Relaxed structures: Cmcm ZrSi2(021) on Fm-3m TiN(100)

3 cells of ZrSi2(021) on 10 of TiN(100), with [11-2] along [010]; the film is strained by +0.7% and −2.5% in the plane and +0.8% along its normal. The learned potential PET-MAD placed the film on the substrate, for up to three pairs of terminations. DFT then relaxed up to 6 Å on each side of the interface, with the rest of the substrate held and the rest of the film rigid, and the same atoms of each slab alone.

The interface (60 N, 48 Si, 60 Ti and 24 Zr atoms), relaxed in r2SCAN+rVV10:
192
Lattice="-5.9858 5.9858 0 -8.9787 -5.9858 0 0 0 38.4" pbc="T T F"
N -8.977 -2.993 6.811
N -5.984 -2.993 6.811
N -11.97 0 6.811
N -8.977 0 6.811
N -5.984 0 6.811
N -2.992 0 6.811
N -8.977 2.992 6.811
N -5.984 2.993 6.811
N -2.991 2.993 6.811
N -5.984 5.985 6.811
Ti -7.482 -4.492 6.994
Ti -10.475 -1.499 6.994
Ti -7.482 -1.499 6.994
Ti -4.489 -1.499 6.994
Ti -10.475 1.494 6.994
Ti -7.482 1.494 6.994
Ti -4.489 1.494 6.994
Ti -1.496 1.494 6.994
Ti -7.482 4.487 6.994
Ti -4.489 4.487 6.994
N -7.482 -4.491 8.974
Ti -8.981 -2.995 8.995
Ti -5.988 -2.995 8.995
N -10.475 -1.498 8.974
N -7.483 -1.498 8.974
N -4.49 -1.498 8.974
Ti -11.974 -0.002 8.995
Ti -8.981 -0.002 8.995
Ti -5.988 -0.002 8.995
Ti -2.995 -0.002 8.995
Ti -0.002 -0.002 8.995
N -10.475 1.495 8.974
N -7.482 1.495 8.974
N -4.49 1.495 8.974
N -1.497 1.495 8.974
Ti -8.981 2.991 8.995
Ti -5.988 2.991 8.995
Ti -2.995 2.991 8.995
N -7.483 4.488 8.974
N -4.49 4.488 8.974
Ti -7.485 -4.49 11.075
N -8.979 -2.994 11.104
N -5.986 -2.994 11.104
Ti -10.478 -1.497 11.075
Ti -7.485 -1.497 11.075
Ti -4.492 -1.497 11.075
N -11.972 -0.001 11.104
N -8.979 -0.001 11.104
N -5.986 -0.001 11.104
N -2.993 -0.001 11.104
N 0 -0.001 11.104
Ti -10.478 1.496 11.075
Ti -7.485 1.496 11.075
Ti -4.492 1.496 11.075
Ti -1.499 1.496 11.075
N -8.979 2.992 11.104
N -5.986 2.992 11.104
N -2.993 2.992 11.104
Ti -7.485 4.489 11.075
Ti -4.492 4.489 11.075
Ti -8.99 -5.971 13.211
N -7.484 -4.492 13.183
Ti -8.978 -2.999 13.218
Ti -6 -2.988 13.225
N -10.479 -1.499 13.191
N -7.483 -1.498 13.181
N -4.495 -1.495 13.181
Ti -11.97 0.003 13.216
Ti -8.969 -0.004 13.225
Ti -5.981 -0.003 13.235
Ti -3.004 0 13.213
N -10.476 1.495 13.203
N -7.485 1.5 13.2
N -4.497 1.501 13.191
N -1.5 1.496 13.174
Ti -8.993 2.999 13.228
Ti -5.987 2.989 13.215
Ti -2.989 2.981 13.218
N -7.487 4.492 13.178
N -4.491 4.49 13.195
N -8.98 -5.976 15.347
Ti -7.458 -4.512 15.311
N -8.981 -3.01 15.328
N -5.985 -2.997 15.338
Ti -13.473 -1.481 15.309
Ti -10.488 -1.506 15.321
Ti -7.492 -1.503 15.291
Ti -4.492 -1.494 15.291
N -11.963 -0.002 15.339
N -8.977 -0.007 15.317
N -3.01 0.01 15.315
Ti -4.511 1.518 15.323
Ti -1.507 1.485 15.276
N -8.988 3.008 15.341
N -5.993 3.006 15.327
N -2.998 2.987 15.329
Ti -7.467 4.502 15.309
N -5.999 0.009 15.36
Ti -10.466 1.481 15.352
Ti -7.496 1.53 15.351
N -1.556 1.477 17.349
N -7.447 -4.498 17.402
Ti -8.986 -3.069 17.424
Ti -6.05 -2.94 17.422
N -13.453 -1.466 17.371
N -7.508 -1.517 17.424
N -4.523 -1.473 17.385
Ti -8.948 -0.176 17.358
Ti -11.962 0.013 17.437
Ti -5.956 -0.017 17.409
Ti -3.03 0.017 17.425
N -7.521 1.527 17.404
Ti -2.955 2.927 17.387
Ti -9.027 3.121 17.395
Ti -5.97 3.075 17.413
N -7.488 4.528 17.392
Ti -9.033 -5.896 17.458
N -10.46 -1.565 17.466
N -10.439 1.479 17.472
N -4.522 1.522 17.504
Si -13.259 -1.544 19.234
Si -7.403 2.018 19.237
Si -10.175 0.873 19.311
Si -9.215 -4.376 19.853
Si -6.117 -2.451 20.01
Si -3.174 -0.456 19.984
Zr -4.703 1.836 20.233
Zr -10.654 -2.017 20.267
Zr -7.674 -0.207 20.584
Zr -6.586 4.852 20.64
Zr -12.575 0.859 20.653
Zr -9.519 2.906 20.839
Si -8.098 -2.816 21.339
Si -2.108 1.275 21.311
Si -5.088 -0.768 21.385
Si -12.953 -1.873 21.671
Si -10.023 0.187 21.712
Si -6.957 2.157 21.685
Si -14.123 -0.037 22.673
Si -11.172 2.003 22.712
Si -8.083 3.976 22.734
Si -10.062 -3.03 23.02
Si -4.076 0.961 23.046
Si -7.054 -1.067 23.109
Zr -11.527 -0.765 23.74
Zr -8.52 1.232 23.74
Zr -5.517 3.234 23.742
Zr -7.511 -3.695 24.008
Zr -4.482 -1.684 24.016
Zr -1.507 0.327 23.978
Si -8.967 -1.388 24.707
Si -5.974 0.607 24.707
Si -2.981 2.602 24.707
Si -13.846 -0.468 25.042
Si -10.853 1.528 25.042
Si -7.86 3.523 25.042
Si -9.035 -4.609 26.018
Si -6.042 -2.614 26.018
Si -3.049 -0.619 26.018
Si -10.921 -1.694 26.354
Si -7.929 0.301 26.354
Si -4.936 2.296 26.354
Zr -12.392 0.6 27.033
Zr -9.399 2.595 27.033
Zr -6.406 4.59 27.033
Zr -8.377 -2.317 27.297
Zr -5.384 -0.322 27.297
Zr -2.392 1.673 27.297
Si -12.834 -2.028 27.971
Si -9.842 -0.033 27.971
Si -6.849 1.963 27.971
Si -8.717 -5.124 28.382
Si -5.724 -3.128 28.382
Si -2.731 -1.133 28.382
Si -9.896 -3.272 29.333
Si -6.903 -1.276 29.333
Si -3.91 0.719 29.333
Si -11.832 -0.281 29.697
Si -8.839 1.714 29.697
Si -5.847 3.709 29.697
Zr -7.324 -3.958 30.421
Zr -4.331 -1.963 30.421
Zr -1.338 0.032 30.421
Zr -9.27 -0.93 30.573
Zr -6.277 1.066 30.573
Zr -3.284 3.061 30.573
Si -13.695 -0.717 31.208
Si -10.702 1.278 31.208
Si -7.709 3.274 31.208
Si -9.79 -3.437 31.661
Si -6.797 -1.441 31.661
Si -3.804 0.554 31.661

The strained slab of Cmcm ZrSi2(021) alone (48 Si and 24 Zr atoms), relaxed in r2SCAN+rVV10:
72
Lattice="-5.9858 5.9858 0 -8.9787 -5.9858 0 0 0 25.6" pbc="T T F"
Si -13.131 -1.615 6.66
Si -10.138 0.38 6.66
Si -7.145 2.375 6.66
Si -9.222 -4.348 7.08
Si -6.229 -2.353 7.08
Si -3.236 -0.357 7.08
Zr -10.661 -2.129 7.777
Zr -7.668 -0.134 7.777
Zr -4.675 1.861 7.777
Zr -12.58 0.883 7.918
Zr -9.587 2.879 7.918
Zr -6.594 4.874 7.918
Si -8.083 -2.779 8.615
Si -5.09 -0.784 8.615
Si -2.097 1.212 8.615
Si -13.04 -1.744 8.978
Si -10.048 0.252 8.978
Si -7.055 2.247 8.978
Si -14.201 0.074 9.94
Si -11.208 2.069 9.94
Si -8.215 4.065 9.94
Si -10.075 -3.042 10.346
Si -7.082 -1.047 10.346
Si -4.089 0.948 10.346
Zr -11.548 -0.748 11.012
Zr -8.555 1.247 11.012
Zr -5.562 3.242 11.012
Zr -7.523 -3.671 11.309
Zr -4.53 -1.676 11.309
Zr -1.537 0.319 11.309
Si -8.998 -1.376 11.979
Si -6.005 0.619 11.979
Si -3.013 2.614 11.979
Si -13.877 -0.456 12.315
Si -10.884 1.54 12.315
Si -7.891 3.535 12.315
Si -9.066 -4.597 13.291
Si -6.073 -2.602 13.291
Si -3.08 -0.607 13.291
Si -10.953 -1.682 13.626
Si -7.96 0.313 13.626
Si -4.967 2.308 13.626
Zr -12.423 0.612 14.306
Zr -9.43 2.607 14.306
Zr -6.437 4.602 14.306
Zr -8.409 -2.305 14.57
Zr -5.416 -0.31 14.57
Zr -2.423 1.685 14.57
Si -12.866 -2.016 15.244
Si -9.873 -0.021 15.244
Si -6.88 1.975 15.244
Si -8.748 -5.112 15.654
Si -5.755 -3.117 15.654
Si -2.762 -1.121 15.654
Si -9.927 -3.26 16.606
Si -6.934 -1.265 16.606
Si -3.941 0.731 16.606
Si -11.864 -0.269 16.97
Si -8.871 1.726 16.97
Si -5.878 3.721 16.97
Zr -7.355 -3.946 17.694
Zr -4.362 -1.951 17.694
Zr -1.369 0.044 17.694
Zr -9.301 -0.918 17.846
Zr -6.308 1.078 17.846
Zr -3.315 3.073 17.846
Si -13.726 -0.705 18.481
Si -10.733 1.29 18.481
Si -7.74 3.285 18.481
Si -9.821 -3.425 18.934
Si -6.828 -1.429 18.934
Si -3.835 0.566 18.934
